Relaxed structures: P4/mmm Sr2Nb5O9(001) on I-4 Ni3P(110)

3 cells of Sr2Nb5O9(001) on 2 of Ni3P(110), with [100] along [001]; the film is strained by +4.3% and +0.7% in the plane and −1.3% along its normal. The learned potential PET-MAD placed the film on the substrate, for up to three pairs of terminations. DFT then relaxed up to 6 Å on each side of the interface, with the rest of the substrate held and the rest of the film rigid, and the same atoms of each slab alone.

The interface (15 Nb, 48 Ni, 27 O, 16 P and 6 Sr atoms), relaxed in r2SCAN+rVV10:
112
Lattice="4.317 0 0 0 12.5079 0 0 0 35.84" pbc="T T F"
Ni 3.353 5.364 6.52
Ni 1.195 11.618 6.52
Ni 0.021 2.955 6.564
Ni 2.179 9.209 6.564
P 1.187 4.735 6.692
P 3.345 10.989 6.692
Ni 3.261 0.662 6.801
Ni 1.103 6.916 6.801
P 1.118 1.201 7.114
P 3.276 7.455 7.114
Ni 2.256 3.033 7.595
Ni 0.097 9.287 7.595
Ni 4.301 4.324 8.647
Ni 2.167 5.586 8.588
Ni 2.142 10.578 8.647
Ni 0.008 11.839 8.588
Ni 4.306 1.933 8.951
Ni 2.148 8.187 8.951
Ni 2.145 0.707 9.079
Ni 4.303 6.961 9.079
Ni 2.201 3.341 9.98
Ni 0.042 9.594 9.98
P 0.994 5.221 10.312
P 3.153 11.475 10.312
P 1.157 1.642 10.842
P 3.316 7.896 10.842
Ni 3.159 5.622 10.889
Ni 1 11.876 10.889
Ni 4.296 3.453 11.208
Ni 2.137 9.707 11.208
Ni 3.338 1.045 11.267
Ni 1.18 7.299 11.267
Ni 2.151 2.834 12.583
Ni 1.188 5.218 12.579
Ni 4.308 9.091 12.58
Ni 3.329 11.476 12.588
Ni 0.994 0.673 12.945
Ni 3.154 6.925 12.948
P 3.331 4.639 12.993
P 1.158 10.902 13.001
P 3.176 1.08 13.517
P 1.011 7.334 13.514
Ni 0.046 2.955 13.894
Ni 2.202 9.209 13.857
Ni 0.038 5.604 14.744
Ni 2.175 11.87 14.763
Ni 2.17 4.369 14.879
Ni 4.309 10.623 14.886
Ni 2.076 1.995 15.129
Ni 4.231 8.256 15.146
Ni 4.311 0.679 15.327
Ni 2.156 6.967 15.315
Ni 2.253 9.727 16.22
Ni 0.149 3.486 16.306
P 3.203 5.347 16.605
P 1.023 11.584 16.646
P 3.267 1.743 16.913
P 1.1 8.006 16.934
Ni 0.995 5.775 17.232
Ni 3.127 12.077 17.282
Ni 2.266 3.568 17.391
Ni 0.029 9.821 17.382
Ni 1.082 1.242 17.456
Ni 3.213 7.42 17.452
Nb 0.602 3.521 19.334
Nb 0.779 11.784 19.338
O 2.894 3.529 19.431
O 2.945 11.814 19.435
O 0.792 1.403 19.458
O 0.766 5.57 19.456
O 2.966 7.632 19.486
Nb 0.8 7.654 19.452
O 0.747 9.742 19.483
Nb 0.756 1.414 21.486
O 2.915 1.405 21.495
Nb 2.914 3.486 21.489
Nb 0.763 5.546 21.51
O 2.918 5.568 21.535
Nb 2.941 7.654 21.513
O 2.928 9.744 21.535
Nb 0.768 9.755 21.524
Nb 2.943 11.831 21.47
Nb 0.747 3.482 23.444
Nb 0.756 11.832 23.444
Nb 0.758 7.659 23.45
O 0.765 1.403 23.63
O 2.908 3.481 23.636
O 0.763 5.569 23.643
O 2.914 11.838 23.631
O 2.914 7.652 23.655
O 0.772 9.748 23.659
Sr 2.982 1.4 25.275
Sr 2.982 5.57 25.275
Sr 2.982 9.739 25.275
O 0.69 3.494 25.541
O 0.69 7.663 25.541
O 0.69 11.832 25.541
O 2.943 3.494 27.43
O 2.943 7.663 27.43
O 2.943 11.833 27.43
O 0.942 1.408 27.474
Nb 0.92 3.494 27.457
O 0.942 5.577 27.474
Nb 0.92 7.663 27.457
O 0.942 9.746 27.474
Nb 0.92 11.832 27.457
Sr 3.256 1.413 29.011
Sr 3.256 5.583 29.011
Sr 3.256 9.752 29.011
O 0.496 3.491 29.349
O 0.496 7.66 29.349
O 0.496 11.829 29.349

The strained slab of P4/mmm Sr2Nb5O9(001) alone (15 Nb, 27 O and 6 Sr atoms), relaxed in r2SCAN+rVV10:
48
Lattice="4.317 0 0 0 12.5079 0 0 0 23.04" pbc="T T F"
O 0.744 1.422 6.579
O 2.901 3.505 6.598
O 0.744 5.591 6.579
O 2.901 7.674 6.598
O 0.744 9.76 6.579
O 2.901 11.843 6.598
Nb 0.739 3.506 6.694
Nb 0.739 7.675 6.694
Nb 0.739 11.845 6.694
Nb 0.745 1.421 8.621
Nb 2.91 3.506 8.614
Nb 0.745 5.591 8.621
Nb 2.91 7.675 8.614
Nb 0.745 9.76 8.621
Nb 2.91 11.844 8.614
O 2.902 1.421 8.701
O 2.902 5.591 8.701
O 2.902 9.76 8.701
Nb 0.734 3.506 10.594
Nb 0.734 7.676 10.594
Nb 0.734 11.845 10.594
O 0.747 1.422 10.772
O 2.894 3.506 10.784
O 0.747 5.591 10.772
O 2.894 7.675 10.784
O 0.747 9.761 10.772
O 2.894 11.845 10.784
Sr 2.966 1.418 12.407
Sr 2.966 5.587 12.407
Sr 2.966 9.756 12.407
O 0.674 3.511 12.673
O 0.674 7.68 12.673
O 0.674 11.85 12.673
O 0.926 1.425 14.606
Nb 0.904 3.511 14.589
O 2.927 3.511 14.562
O 0.926 5.595 14.606
Nb 0.904 7.68 14.589
O 2.927 7.681 14.562
O 0.926 9.764 14.606
Nb 0.904 11.85 14.589
O 2.927 11.85 14.562
Sr 3.24 1.431 16.143
Sr 3.24 5.6 16.143
Sr 3.24 9.769 16.143
O 0.48 3.508 16.481
O 0.48 7.677 16.481
O 0.48 11.847 16.481

The interface (15 Nb, 48 Ni, 27 O, 16 P and 6 Sr atoms), relaxed in r2SCAN+rVV10:
112
Lattice="4.317 0 0 0 12.5079 0 0 0 36" pbc="T T F"
Ni 3.353 5.364 6.529
Ni 1.195 11.618 6.529
Ni 0.021 2.955 6.574
Ni 2.179 9.209 6.574
P 1.187 4.735 6.701
P 3.345 10.989 6.701
Ni 3.261 0.662 6.81
Ni 1.103 6.916 6.81
P 1.118 1.201 7.124
P 3.276 7.455 7.124
Ni 2.256 3.033 7.604
Ni 0.097 9.287 7.604
Ni 2.167 5.586 8.597
Ni 0.008 11.839 8.597
Ni 4.301 4.324 8.657
Ni 2.142 10.578 8.657
Ni 4.306 1.933 8.96
Ni 2.148 8.187 8.96
Ni 2.145 0.707 9.088
Ni 4.303 6.961 9.088
Ni 2.201 3.341 9.989
Ni 0.042 9.594 9.989
P 0.994 5.221 10.321
P 3.153 11.475 10.321
P 1.157 1.642 10.851
Ni 3.159 5.622 10.898
P 3.316 7.896 10.851
Ni 1 11.876 10.898
Ni 4.296 3.453 11.217
Ni 2.137 9.707 11.217
Ni 3.338 1.045 11.276
Ni 1.18 7.299 11.276
Ni 2.153 2.832 12.588
Ni 1.155 5.237 12.613
Ni 4.305 9.103 12.581
Ni 3.348 11.47 12.585
Ni 1.008 0.67 12.948
Ni 3.168 6.925 12.945
P 3.304 4.646 13.013
P 1.166 10.895 13.004
P 3.192 1.06 13.534
P 1 7.363 13.496
Ni 0.052 2.95 13.851
Ni 2.212 9.22 13.89
Ni 2.161 11.847 14.736
Ni 4.268 5.592 14.801
Ni 2.105 4.333 14.856
Ni 4.312 10.634 14.916
Ni 2.11 1.931 15.165
Ni 2.088 6.87 15.226
Ni 4.307 8.279 15.154
Ni 0.052 0.744 15.321
Ni 0.015 3.308 16.232
Ni 2.33 9.606 16.295
P 3.202 5.136 16.716
P 1.068 11.423 16.704
P 1.186 7.883 17.032
Ni 3.2 11.915 16.991
P 3.22 1.572 17.07
Ni 2.082 3.368 17.191
Ni 1.053 5.682 17.2
Ni 3.35 7.263 17.152
Ni 1.035 0.975 17.601
Ni 0.113 9.663 17.556
Sr 3.852 3.459 19.541
O 0.911 1.21 19.659
O 0.838 5.576 19.71
O 0.677 9.734 19.675
Sr 3.403 11.797 19.837
Sr 3.44 7.577 19.893
Nb 1.227 1.354 21.525
O 1.171 3.428 21.54
Nb 1.243 5.506 21.535
Nb 1.143 9.7 21.52
O 3.198 1.349 21.564
O 3.188 5.517 21.598
O 1.171 7.61 21.555
O 3.114 9.696 21.584
O 1.157 11.767 21.596
O 0.954 1.352 23.447
O 0.867 9.675 23.443
O 0.921 5.516 23.453
Sr 3.319 3.429 23.573
Sr 3.286 7.608 23.633
Sr 3.29 11.765 23.615
O 3.168 1.344 25.332
O 1.01 3.43 25.33
O 3.168 5.513 25.332
O 1.01 7.599 25.33
O 3.168 9.683 25.332
O 1.01 11.768 25.33
Nb 1.013 1.345 25.504
Nb 1.013 5.514 25.504
Nb 1.013 9.684 25.504
O 3.17 3.429 27.397
O 3.17 7.599 27.397
O 3.17 11.768 27.397
Nb 3.166 1.344 27.507
Nb 1.012 3.426 27.496
Nb 3.166 5.513 27.507
Nb 1.012 7.595 27.496
Nb 3.166 9.682 27.507
Nb 1.012 11.764 27.496
Nb 1.02 1.353 29.413
Nb 1.02 5.522 29.413
Nb 1.02 9.691 29.413
O 3.164 1.344 29.528
O 1.004 3.433 29.549
O 3.164 5.513 29.528
O 1.004 7.602 29.549
O 3.164 9.682 29.528
O 1.004 11.772 29.549

The strained slab of P4/mmm Sr2Nb5O9(001) alone (15 Nb, 27 O and 6 Sr atoms), relaxed in r2SCAN+rVV10:
48
Lattice="4.317 0 0 0 12.5079 0 0 0 23.04" pbc="T T F"
O 0.802 1.352 6.561
O 0.802 5.522 6.561
O 0.802 9.691 6.561
Sr 3.539 3.434 6.914
Sr 3.539 7.603 6.914
Sr 3.539 11.773 6.914
Nb 1.236 1.35 8.445
O 1.246 3.436 8.413
Nb 1.236 5.519 8.444
O 1.246 7.605 8.413
Nb 1.236 9.689 8.445
O 1.246 11.775 8.414
O 3.227 1.35 8.471
O 3.227 5.519 8.47
O 3.227 9.689 8.471
O 0.992 1.353 10.353
O 0.992 5.522 10.353
O 0.992 9.691 10.353
Sr 3.228 3.438 10.691
Sr 3.228 7.607 10.691
Sr 3.228 11.776 10.691
O 3.187 1.353 12.268
O 1.028 3.438 12.266
O 3.187 5.522 12.268
O 1.028 7.608 12.266
O 3.187 9.691 12.268
O 1.028 11.777 12.266
Nb 1.032 1.354 12.44
Nb 1.032 5.523 12.44
Nb 1.032 9.692 12.44
O 3.189 3.438 14.333
O 3.189 7.607 14.333
O 3.189 11.777 14.333
Nb 3.185 1.353 14.443
Nb 1.031 3.434 14.432
Nb 3.185 5.522 14.443
Nb 1.031 7.604 14.432
Nb 3.185 9.691 14.443
Nb 1.031 11.773 14.432
Nb 1.039 1.361 16.349
Nb 1.039 5.531 16.349
Nb 1.039 9.7 16.349
O 3.182 1.352 16.464
O 1.022 3.442 16.485
O 3.182 5.522 16.464
O 1.022 7.611 16.485
O 3.182 9.691 16.464
O 1.022 11.78 16.485
